Relaxed surfaces of Ti2Nb2C3 (R-3m)

Miller indices refer to the conventional cell with roughly a = 3.1 Å, c = 29.8 Å. A slab's termination, or an adsorbate's site, needn't be the most stable one. Unless it was free, the lattice is the bulk crystal's, which may come from another functional.

A (0001) slab with H added as an adsorbate (C9HNb6Ti6), relaxed in RPBE with the first 12 atoms held:
22
Lattice="0 5.4294 0 -4.702 2.7147 0 0 0 22.2115" pbc="T T F"
Nb 0 0 6.203
Nb -1.567 2.715 6.203
Nb -3.135 5.429 6.203
C -3.135 1.81 7.303
C 0 1.81 7.303
C -1.567 4.524 7.303
Ti -1.567 0.905 8.663
Ti -3.135 3.62 8.663
Ti 0 3.62 8.663
C 0 0 9.856
C -1.567 2.715 9.856
C -3.135 5.429 9.856
Ti 0 1.81 11.04
Ti -3.135 1.81 11.066
Ti -1.567 4.524 11.066
C -1.555 0.912 12.394
C -3.147 3.627 12.394
C 0 3.605 12.394
Nb 0 0.024 13.521
Nb -1.546 2.702 13.521
Nb -3.156 5.417 13.521
H 0 1.81 14.579

A (0001) slab with H added as an adsorbate (C9HNb6Ti6), relaxed in RPBE with the first 12 atoms held:
22
Lattice="0 5.4294 0 -4.702 2.7147 0 0 0 22.2115" pbc="T T F"
Nb 0 0 6.203
Nb -1.567 2.715 6.203
Nb -3.135 5.429 6.203
C -3.135 1.81 7.303
C 0 1.81 7.303
C -1.567 4.524 7.303
Ti -1.567 0.905 8.663
Ti -3.135 3.62 8.663
Ti 0 3.62 8.663
C 0 0 9.856
C -1.567 2.715 9.856
C -3.135 5.429 9.856
Ti -3.132 1.811 11.056
Ti 0 1.807 11.056
Ti -1.57 4.526 11.056
C 0 3.62 12.33
C -1.567 0.905 12.434
C -3.135 3.619 12.434
Nb -1.539 2.731 13.532
Nb -3.164 5.446 13.532
Nb 0 5.397 13.532
H 0 3.62 14.703
